Relaxed structures: R-3c ZnCO3(10-14) on R-3c InBO3(10-14)

1 cell of ZnCO3(10-14) on 1 of InBO3(10-14), with [1-210] along [1-210]; the film is strained by +4.1% and +4.1% in the plane and −3.0% along its normal. The learned potential PET-MAD placed the film on the substrate, for up to three pairs of terminations. DFT then relaxed up to 6 Å on each side of the interface, with the rest of the substrate held and the rest of the film rigid, and the same atoms of each slab alone.

The interface (14 B, 14 C, 14 In, 84 O and 14 Zn atoms), relaxed in r2SCAN+rVV10:
140
Lattice="4.8395 0 0 0 7.5975 0 0 0 50.4" pbc="T T F"
O 3.188 1.444 6.632
O 1.648 5.245 6.631
O 1.082 2.351 7.326
O 3.754 6.149 7.326
B 2.482 2.333 7.352
B 2.356 6.133 7.352
In 4.783 0.481 7.518
In 0.053 4.28 7.516
O 3.124 3.273 8.189
O 1.713 7.07 8.192
O 4.143 0.775 9.534
O 0.694 4.572 9.533
B 0.001 1.67 10.306
O 1.375 1.676 10.264
In 2.441 3.561 10.265
O 3.464 5.474 10.264
B 4.838 5.469 10.305
In 2.396 7.36 10.265
O 4.157 2.56 11.095
O 0.68 6.361 11.093
O 3.109 0.087 12.309
O 1.731 3.886 12.309
O 1.042 0.965 13.117
B 2.42 0.965 13.117
In 0 2.864 13.117
B 2.42 4.764 13.117
O 3.798 4.764 13.117
In 0 6.663 13.117
O 3.109 1.843 13.926
O 1.731 5.641 13.926
O 0.689 3.17 15.148
O 4.151 6.969 15.148
B 0 0.249 15.957
O 1.378 0.249 15.957
In 2.42 2.148 15.957
B 0 4.048 15.957
O 3.462 4.048 15.957
In 2.42 5.947 15.957
O 4.151 1.127 16.765
O 0.689 4.925 16.765
O 1.731 2.454 17.988
O 3.109 6.253 17.988
In 0 1.432 18.796
B 2.42 3.332 18.796
O 3.798 3.332 18.796
In 0 5.231 18.796
O 1.042 7.13 18.796
B 2.42 7.13 18.796
O 3.109 0.41 19.605
O 1.731 4.209 19.605
O 0.686 1.734 20.822
O 4.155 5.533 20.822
In 2.414 0.726 21.638
B 0 2.618 21.622
O 3.464 2.622 21.625
In 2.427 4.524 21.638
B 0.002 6.416 21.622
O 1.378 6.42 21.626
O 0.696 3.495 22.423
O 4.146 7.293 22.422
O 1.725 1.025 23.677
O 3.116 4.824 23.676
O 3.804 1.903 24.447
In 0.032 3.783 24.446
O 1.038 5.702 24.445
In 4.81 7.581 24.446
B 2.424 1.903 24.484
B 2.419 5.702 24.483
O 1.754 2.781 25.299
O 3.087 6.581 25.299
O 0.677 0.346 26.49
O 4.163 4.143 26.49
O 3.559 1.182 27.181
C 4.836 1.179 27.215
Zn 2.382 3.057 27.178
C 0.005 4.977 27.215
O 1.282 4.981 27.18
Zn 2.459 6.855 27.177
O 0.649 2.004 27.961
O 4.191 5.803 27.96
O 3.045 3.391 29.077
O 1.795 7.192 29.075
C 2.45 0.413 29.83
O 3.733 0.42 29.83
Zn 4.836 2.326 29.835
O 1.107 4.219 29.831
C 2.39 4.21 29.832
Zn 0.004 6.125 29.835
O 1.785 1.225 30.588
O 3.055 5.022 30.589
O 4.193 2.64 31.701
O 0.646 6.441 31.7
Zn 2.418 1.523 32.481
C 0.025 3.428 32.477
O 1.312 3.428 32.477
Zn 2.418 5.324 32.482
O 3.527 7.223 32.48
C 4.81 7.227 32.479
O 0.642 0.413 33.263
O 4.193 4.209 33.262
O 3.066 1.927 34.344
O 1.774 5.723 34.345
Zn 4.838 0.809 35.126
O 1.107 2.709 35.124
C 2.39 2.713 35.123
Zn 4.838 4.606 35.125
C 2.444 6.511 35.121
O 3.732 6.511 35.121
O 3.062 3.496 35.907
O 1.774 7.292 35.906
O 4.193 1.209 36.989
O 0.646 5.01 36.988
Zn 2.418 0.091 37.769
C 0.025 1.996 37.765
O 1.312 1.996 37.765
Zn 2.418 3.892 37.77
O 3.527 5.792 37.768
C 4.81 5.796 37.767
O 4.193 2.777 38.55
O 0.642 6.579 38.551
O 3.074 0.384 39.655
O 1.763 4.18 39.657
C 2.438 1.237 40.393
Zn 0.074 3.109 40.444
C 2.397 5.036 40.394
Zn 4.758 6.908 40.443
O 1.162 1.223 40.46
O 3.675 5.023 40.461
O 3.131 2.095 41.061
O 1.703 5.896 41.06
O 0.807 3.427 42.391
O 4.026 7.223 42.393
Zn 2.62 2.668 42.916
Zn 2.207 6.468 42.918
C 4.629 0.547 43.148
C 0.202 4.346 43.148
O 1.068 0.516 43.243
O 3.764 4.311 43.244
O 3.932 1.417 43.746
O 0.898 5.215 43.748

The strained slab of R-3c ZnCO3(10-14) alone (14 C, 42 O and 14 Zn atoms), relaxed in r2SCAN+rVV10:
70
Lattice="4.8395 0 0 0 7.5975 0 0 0 30.72" pbc="T T F"
O 0.894 0.215 6.747
O 3.947 4.014 6.748
C 0.199 1.086 7.343
O 3.758 1.118 7.253
O 1.084 4.918 7.253
C 4.643 4.885 7.345
Zn 2.619 2.777 7.57
Zn 2.223 6.576 7.569
O 0.806 2.003 8.1
O 4.036 5.802 8.101
O 3.134 3.326 9.427
O 1.712 7.125 9.426
O 3.682 0.397 10.033
Zn 0.08 2.312 10.04
O 1.164 4.197 10.033
Zn 4.766 6.11 10.041
C 2.405 0.385 10.096
C 2.441 4.184 10.097
O 1.767 1.241 10.831
O 3.079 5.04 10.832
O 4.197 2.64 11.937
O 0.65 6.441 11.936
Zn 2.422 1.523 12.717
C 0.028 3.428 12.713
O 1.316 3.428 12.713
Zn 2.422 5.324 12.718
O 3.53 7.224 12.716
C 4.814 7.228 12.715
O 0.646 0.413 13.499
O 4.197 4.209 13.498
O 3.07 1.927 14.58
O 1.777 5.723 14.581
Zn 0.002 0.81 15.362
O 1.11 2.71 15.36
C 2.394 2.713 15.359
Zn 0.002 4.606 15.361
C 2.448 6.511 15.357
O 3.736 6.511 15.357
O 3.066 3.496 16.143
O 1.777 7.292 16.142
O 4.197 1.209 17.224
O 0.65 5.01 17.224
Zn 2.422 0.092 18.005
C 0.028 1.997 18.001
O 1.316 1.997 18.001
Zn 2.422 3.893 18.006
O 3.53 5.793 18.004
C 4.814 5.796 18.003
O 4.197 2.778 18.786
O 0.646 6.579 18.787
O 3.078 0.384 19.891
O 1.766 4.181 19.893
C 2.442 1.238 20.629
C 2.401 5.036 20.629
O 1.166 1.224 20.696
Zn 0.078 3.109 20.68
O 3.678 5.023 20.697
Zn 4.761 6.908 20.679
O 3.135 2.095 21.297
O 1.707 5.896 21.296
O 0.811 3.427 22.626
O 4.029 7.223 22.629
Zn 2.624 2.668 23.151
Zn 2.211 6.468 23.154
C 4.633 0.548 23.384
C 0.205 4.346 23.384
O 1.072 0.516 23.479
O 3.768 4.311 23.48
O 3.935 1.417 23.982
O 0.901 5.215 23.984
